Relaxed structures from a DFT study of these cases:
- (cyclopentadienyl)tris(dimethylamido)hafnium adsorbed on a full inhibitor layer of HCOOH (bound by HCOOH → CHO2* + ½ H2; 7.4 per nm²) on bare W(110)
- the reaction HfCp(NMe2)3 → C11H22HfN3* + H* (by C-H scission; HfCp(NMe2)3 = (cyclopentadienyl)tris(dimethylamido)hafnium) at a full inhibitor layer of HCOOH (bound by HCOOH → CHO2* + ½ H2; 7.4 per nm²) on bare W(110)
- the reaction HfCp(NMe2)3 → Hf(C5H5)(NMe2)2* + NMe2* (HfCp(NMe2)3 = (cyclopentadienyl)tris(dimethylamido)hafnium) at a full inhibitor layer of HCOOH (bound by HCOOH → CHO2* + ½ H2; 7.4 per nm²) on bare W(110)
- the reaction [CHO2]* + HfCp(NMe2)3 → NMe2* + [CHO2]Hf(C5H5)(NMe2)2* (HfCp(NMe2)3 = (cyclopentadienyl)tris(dimethylamido)hafnium) at a full inhibitor layer of HCOOH (bound by HCOOH → CHO2* + ½ H2; 7.4 per nm²) on bare W(110)
- (cyclopentadienyl)tris(dimethylamido)hafnium adsorbed on a full inhibitor layer of HCOOH (bound by HCOOH → CHO2* + ½ H2; 7.4 per nm²), less one molecule per cell, on bare W(110)
- the reaction HfCp(NMe2)3 → C11H22HfN3* + H* (by C-H scission; HfCp(NMe2)3 = (cyclopentadienyl)tris(dimethylamido)hafnium) at a full inhibitor layer of HCOOH (bound by HCOOH → CHO2* + ½ H2; 7.4 per nm²), less one molecule per cell, on bare W(110)
- the reaction [CHO2]* + HfCp(NMe2)3 → NMe2* + [CHO2]Hf(C5H5)(NMe2)2* (HfCp(NMe2)3 = (cyclopentadienyl)tris(dimethylamido)hafnium) at a full inhibitor layer of HCOOH (bound by HCOOH → CHO2* + ½ H2; 7.4 per nm²), less one molecule per cell, on bare W(110)
- the reaction HfCp(NMe2)3 → Hf(C5H5)(NMe2)2* + NMe2* (HfCp(NMe2)3 = (cyclopentadienyl)tris(dimethylamido)hafnium) at a full inhibitor layer of HCOOH (bound by HCOOH → CHO2* + ½ H2; 7.4 per nm²), less one molecule per cell, on bare W(110)

They can include metastable forms and reference structures, such as a clean host or a free molecule. Learned potentials proposed many of the starting structures, and made any amorphous part.

A slab (C21H33HfN3O20W84), relaxed in r2SCAN+rVV10 with the first 42 atoms held:
162
Lattice="12.9382 0 0 -5.9863 11.47 0 0 0 30" pbc="T T F"
W 3.862 0.273 6
W 11.586 0.819 6
W 6.373 1.365 6
W 1.159 1.912 6
W 8.883 2.458 6
W 3.669 3.004 6
W -1.545 3.55 6
W 6.179 4.096 6
W 0.965 4.643 6
W 8.69 5.189 6
W 3.476 5.735 6
W -1.738 6.281 6
W 5.986 6.827 6
W 0.772 7.374 6
W 8.497 7.92 6
W 3.283 8.466 6
W -1.931 9.012 6
W 5.793 9.558 6
W 0.579 10.104 6
W -4.635 10.651 6
W 3.09 11.197 6
W 0 0 8.235
W 7.724 0.546 8.235
W 2.51 1.092 8.235
W 10.235 1.639 8.235
W 5.021 2.185 8.235
W -0.193 2.731 8.235
W 7.531 3.277 8.235
W 2.317 3.823 8.235
W 10.042 4.37 8.235
W 4.828 4.916 8.235
W -0.386 5.462 8.235
W 7.338 6.008 8.235
W 2.124 6.554 8.235
W -3.09 7.101 8.235
W 4.635 7.647 8.235
W -0.579 8.193 8.235
W 7.145 8.739 8.235
W 1.931 9.285 8.235
W -3.283 9.832 8.235
W 4.441 10.378 8.235
W -0.772 10.924 8.235
W 6.378 1.382 10.447
W 3.869 0.264 10.467
W 11.595 0.818 10.464
W 1.169 1.901 10.473
W 8.888 2.456 10.462
W 3.665 3.004 10.469
W -1.536 3.545 10.466
W 6.176 4.097 10.47
W 0.959 4.646 10.469
W 8.695 5.188 10.458
W 3.468 5.735 10.46
W -1.743 6.281 10.471
W 5.988 6.826 10.46
W 0.761 7.37 10.47
W 8.493 7.926 10.473
W 3.285 8.468 10.464
W -1.942 8.997 10.46
W 5.785 9.565 10.463
W 0.581 10.104 10.468
W -4.628 10.645 10.477
W 3.083 11.203 10.466
W -0.765 10.948 12.574
W -0.016 0.029 12.677
W 7.722 0.518 12.681
W 2.506 1.091 12.704
W 10.214 1.679 12.659
W 5.048 2.151 12.67
W -0.222 2.726 12.675
W 7.521 3.288 12.651
W 2.36 3.813 12.672
W 10.002 4.376 12.67
W 4.834 4.913 12.657
W -0.357 5.452 12.685
W 7.31 6.018 12.66
W 2.147 6.52 12.665
W -3.087 7.071 12.676
W 4.612 7.674 12.664
W -0.561 8.143 12.688
W 7.136 8.725 12.657
W 1.929 9.31 12.664
W -3.308 9.834 12.734
W 4.444 10.373 12.672
H -1.573 9.654 13.626
O 9.991 1.662 14.737
O 5.049 5.039 14.746
O 7.09 5.95 14.747
O 7.283 8.738 14.745
O 8.016 0.608 14.789
O 2.525 1.366 14.793
O 5.271 2.278 14.761
O -0.27 2.963 14.763
O 7.314 3.188 14.75
O 2.423 3.603 14.768
O 9.903 4.582 14.755
O -0.33 5.2 14.777
O 2.397 6.567 14.76
O -3.156 6.817 14.773
O 4.378 7.617 14.755
O -0.259 8.123 14.793
O 1.714 9.199 14.761
O -3.612 9.648 14.83
O 4.665 10.474 14.762
O 6.694 11.425 14.771
C 9.006 1.17 15.338
C 6.299 2.723 15.334
C -0.309 4.076 15.346
C 6.059 5.529 15.325
C 9.781 5.691 15.337
C 3.396 7.08 15.329
C 0.76 8.608 15.336
C 5.677 10.951 15.342
C 2.495 2.494 15.356
C -4.638 9.15 15.359
H 4.47 0.271 15.455
H 0.22 11.159 15.823
C -0.829 11.203 16.099
H 9.012 1.23 16.433
H 6.31 2.702 16.433
H -0.327 4.069 16.443
H 6.035 5.586 16.42
H 9.665 5.672 16.427
H 3.412 7.054 16.427
H 0.835 8.492 16.427
H 5.668 10.955 16.439
H 2.534 2.506 16.453
H -4.656 9.072 16.454
H -3.202 11.225 16.629
H -1.132 6.889 16.739
H 2.262 10.521 16.714
N -1.249 10.658 17.209
H 1.143 6.174 17.387
C -2.67 10.889 17.518
H -1.957 8.125 17.673
C -1.299 7.247 17.762
C 2.129 10.466 17.787
H -3.13 9.975 17.896
H 2.921 8.446 18.229
H 3.235 0.172 18.306
H 7.172 0.945 18.316
H -1.853 6.488 18.333
C 0.86 6.453 18.414
N -0.039 7.584 18.422
C 2.474 9.359 18.59
C 1.563 11.453 18.634
Hf -0.064 9.568 18.719
H 0.38 5.575 18.87
H 1.762 6.672 18.985
C 2.119 9.646 19.929
C 1.563 10.95 19.959
H 4.736 0.366 20.243
N -1.394 9.732 20.242
H -1.781 7.697 20.553
H 2.242 8.991 20.779
C -1.713 11.025 20.813
H -2.798 11.204 20.811
H 1.197 11.461 20.836
H -3.144 8.773 20.931
C -2.049 8.666 20.971
H -1.369 11.109 21.855
H -1.763 8.67 22.034

A slab (C21H33HfN3O20W84), relaxed in r2SCAN+rVV10 with the first 42 atoms held:
162
Lattice="12.9382 0 0 -5.9863 11.47 0 0 0 30" pbc="T T F"
W 3.862 0.273 6
W 11.586 0.819 6
W 6.373 1.365 6
W 1.159 1.912 6
W 8.883 2.458 6
W 3.669 3.004 6
W -1.545 3.55 6
W 6.179 4.096 6
W 0.965 4.643 6
W 8.69 5.189 6
W 3.476 5.735 6
W -1.738 6.281 6
W 5.986 6.827 6
W 0.772 7.374 6
W 8.497 7.92 6
W 3.283 8.466 6
W -1.931 9.012 6
W 5.793 9.558 6
W 0.579 10.104 6
W -4.635 10.651 6
W 3.09 11.197 6
W 0 0 8.235
W 7.724 0.546 8.235
W 2.51 1.092 8.235
W 10.235 1.639 8.235
W 5.021 2.185 8.235
W -0.193 2.731 8.235
W 7.531 3.277 8.235
W 2.317 3.823 8.235
W 10.042 4.37 8.235
W 4.828 4.916 8.235
W -0.386 5.462 8.235
W 7.338 6.008 8.235
W 2.124 6.554 8.235
W -3.09 7.101 8.235
W 4.635 7.647 8.235
W -0.579 8.193 8.235
W 7.145 8.739 8.235
W 1.931 9.285 8.235
W -3.283 9.832 8.235
W 4.441 10.378 8.235
W -0.772 10.924 8.235
W 6.378 1.381 10.448
W 3.869 0.264 10.467
W 11.595 0.819 10.464
W 1.17 1.901 10.473
W 8.888 2.456 10.462
W 3.666 3.004 10.469
W -1.536 3.545 10.466
W 6.177 4.098 10.47
W 0.961 4.645 10.469
W 8.695 5.187 10.459
W 3.469 5.735 10.46
W -1.743 6.282 10.471
W 5.988 6.826 10.46
W 0.761 7.37 10.471
W 8.492 7.927 10.473
W 3.283 8.468 10.464
W -1.942 8.997 10.46
W 5.785 9.565 10.463
W 0.581 10.104 10.469
W -4.628 10.646 10.477
W 3.083 11.203 10.466
W -0.766 10.948 12.574
W -0.016 0.03 12.677
W 7.721 0.519 12.682
W 2.506 1.091 12.705
W 10.214 1.678 12.658
W 5.048 2.151 12.671
W -0.222 2.726 12.675
W 7.52 3.288 12.652
W 2.361 3.813 12.673
W 10.001 4.375 12.671
W 4.834 4.913 12.658
W -0.357 5.452 12.684
W 7.309 6.019 12.66
W 2.147 6.52 12.665
W -3.086 7.07 12.674
W 4.611 7.674 12.663
W -0.56 8.143 12.689
W 7.135 8.725 12.656
W 1.929 9.31 12.664
W -3.308 9.835 12.735
W 4.444 10.373 12.672
H -1.574 9.655 13.627
O 9.99 1.663 14.738
O 5.048 5.04 14.747
O 7.089 5.951 14.748
O 7.282 8.737 14.743
O 8.015 0.61 14.79
O 2.525 1.365 14.794
O 5.271 2.278 14.763
O -0.271 2.963 14.762
O 7.314 3.189 14.75
O 2.423 3.602 14.769
O 9.903 4.582 14.756
O -0.331 5.201 14.776
O 2.397 6.566 14.761
O -3.157 6.818 14.773
O 4.378 7.617 14.755
O -0.258 8.124 14.794
O 1.715 9.201 14.763
O -3.614 9.649 14.831
O 4.666 10.475 14.762
O 6.695 11.426 14.771
C 9.005 1.173 15.338
C 6.3 2.723 15.335
C -0.309 4.077 15.345
C 6.058 5.531 15.326
C 9.779 5.692 15.337
C 3.398 7.078 15.329
C 0.76 8.61 15.337
C 5.678 10.951 15.342
C 2.495 2.494 15.357
C -4.641 9.149 15.358
H 4.455 0.268 15.468
H 0.21 11.162 15.823
C -0.838 11.202 16.107
H 9.009 1.237 16.433
H 6.312 2.703 16.434
H -0.328 4.069 16.443
H 6.032 5.591 16.421
H 9.66 5.674 16.427
H 3.416 7.045 16.426
H 0.834 8.495 16.428
H 5.669 10.956 16.439
H 2.533 2.506 16.454
H -4.66 9.072 16.452
H -3.207 11.214 16.647
H -1.12 6.869 16.74
H 2.228 10.568 16.721
N -1.25 10.649 17.217
H 1.159 6.175 17.383
C -2.671 10.873 17.532
H -1.96 8.094 17.675
C -1.29 7.224 17.763
C 2.112 10.487 17.794
H -3.127 9.955 17.905
H 2.917 8.461 18.172
H 3.233 0.15 18.326
H -1.831 6.457 18.334
H 7.158 0.95 18.387
C 0.878 6.454 18.411
N -0.032 7.576 18.421
C 2.473 9.362 18.563
Hf -0.06 9.56 18.723
C 1.557 11.452 18.674
H 0.41 5.573 18.871
H 1.782 6.684 18.976
C 2.136 9.615 19.914
C 1.578 10.915 19.985
H 4.753 0.357 20.263
N -1.381 9.724 20.254
H -1.769 7.688 20.562
H 2.272 8.939 20.745
C -1.694 11.014 20.832
H -2.778 11.195 20.839
H 1.222 11.402 20.88
C -2.021 8.656 20.994
H -3.115 8.768 20.986
H -1.343 11.093 21.873
H -1.705 8.651 22.048

A slab (C21H33HfN3O20W84), relaxed in r2SCAN+rVV10 with the first 42 atoms held:
162
Lattice="12.9382 0 0 -5.9863 11.47 0 0 0 30" pbc="T T F"
W 3.862 0.273 6
W 11.586 0.819 6
W 6.373 1.365 6
W 1.159 1.912 6
W 8.883 2.458 6
W 3.669 3.004 6
W -1.545 3.55 6
W 6.179 4.096 6
W 0.965 4.643 6
W 8.69 5.189 6
W 3.476 5.735 6
W -1.738 6.281 6
W 5.986 6.827 6
W 0.772 7.374 6
W 8.497 7.92 6
W 3.283 8.466 6
W -1.931 9.012 6
W 5.793 9.558 6
W 0.579 10.104 6
W -4.635 10.651 6
W 3.09 11.197 6
W 0 0 8.235
W 7.724 0.546 8.235
W 2.51 1.092 8.235
W 10.235 1.639 8.235
W 5.021 2.185 8.235
W -0.193 2.731 8.235
W 7.531 3.277 8.235
W 2.317 3.823 8.235
W 10.042 4.37 8.235
W 4.828 4.916 8.235
W -0.386 5.462 8.235
W 7.338 6.008 8.235
W 2.124 6.554 8.235
W -3.09 7.101 8.235
W 4.635 7.647 8.235
W -0.579 8.193 8.235
W 7.145 8.739 8.235
W 1.931 9.285 8.235
W -3.283 9.832 8.235
W 4.441 10.378 8.235
W -0.772 10.924 8.235
W 3.863 0.269 10.457
W 11.594 0.825 10.458
W 6.362 1.353 10.473
W 1.166 1.911 10.466
W 8.885 2.453 10.461
W 3.665 3 10.468
W -1.541 3.549 10.464
W 6.176 4.093 10.469
W 0.961 4.647 10.468
W 8.691 5.186 10.458
W 3.468 5.737 10.463
W -1.751 6.277 10.457
W 5.987 6.826 10.456
W 0.771 7.369 10.459
W 8.492 7.924 10.464
W 3.284 8.469 10.476
W -1.927 9.023 10.471
W 5.789 9.566 10.46
W 0.586 10.114 10.473
W -4.623 10.651 10.474
W 3.082 11.198 10.47
W 7.521 3.285 12.647
W -0.576 8.138 12.577
W 7.134 8.725 12.65
W 0.005 0.052 12.651
W 7.737 0.513 12.678
W 2.506 1.1 12.692
W 10.206 1.678 12.662
W 5.039 2.132 12.674
W -0.23 2.742 12.674
W 2.354 3.819 12.671
W 9.996 4.381 12.663
W 4.833 4.909 12.651
W -0.361 5.462 12.683
W 7.31 6.022 12.657
W 2.142 6.533 12.684
W -3.093 7.077 12.669
W 4.631 7.671 12.664
W 1.955 9.287 12.678
W -3.307 9.835 12.695
W 4.479 10.382 12.659
W -0.763 10.883 12.793
H -0.068 8.287 14.511
O 12.786 0.03 14.75
O 7.325 3.19 14.742
O 5.052 5.038 14.744
O 7.094 5.949 14.742
O 7.27 8.766 14.748
N -0.898 10.285 14.712
O 4.797 10.522 14.729
O 7.995 0.613 14.784
O 2.48 1.382 14.768
O 9.977 1.655 14.75
O 5.271 2.317 14.75
O -0.29 2.973 14.754
O 2.401 3.617 14.762
O 9.902 4.575 14.751
O -0.346 5.207 14.768
O 2.409 6.589 14.773
O -3.176 6.806 14.772
O 4.408 7.607 14.757
O 1.921 9.314 14.809
O -3.622 9.653 14.763
C -0.794 8.908 15.118
H -1.769 8.428 15.201
C 8.986 1.161 15.342
C 2.449 2.5 15.344
C 6.306 2.734 15.327
C -0.329 4.083 15.343
C 6.063 5.527 15.321
C 9.78 5.679 15.339
C 3.431 7.056 15.337
C -4.639 9.187 15.335
C 5.793 11.02 15.321
H 4.462 0.606 15.614
C 2.414 9.562 15.91
C -1.235 11.072 15.883
H 3.418 9.977 15.985
H -0.287 8.828 16.085
H 8.985 1.2 16.44
H 2.463 2.502 16.44
H 6.322 2.699 16.424
H -0.348 4.079 16.439
H 6.041 5.585 16.417
H 9.683 5.66 16.431
H 0.717 6.469 16.439
H 3.475 6.988 16.432
H -4.627 9.153 16.432
H -2.064 10.604 16.431
H 5.773 11.032 16.418
H -0.358 11.109 16.545
O 1.799 9.345 17.034
C 0.527 6.505 17.503
H -1.59 7.167 17.616
C -0.688 6.861 18.128
H 2.494 5.914 18.37
C 1.468 6.219 18.524
H 5.405 0.429 18.606
Hf 0.99 8.645 18.728
H 3.875 8.361 18.778
H -2.494 10.456 18.762
H 1.013 11.323 19.119
N -0.529 9.875 19.237
H -2.325 8.794 19.34
C -0.06 11.254 19.327
C -0.498 6.796 19.534
C -1.953 9.81 19.466
C 0.834 6.391 19.779
C 3.774 8.709 19.812
H 4.493 9.531 19.941
N 2.42 9.149 20.082
H 5.761 0.195 20.333
H -1.234 7.021 20.291
H 4.087 7.886 20.474
H -2.21 10.148 20.481
H 1.29 6.255 20.748
C 2.268 9.635 21.432
H 1.239 9.95 21.61
H 2.926 10.495 21.625
H 2.519 8.863 22.178
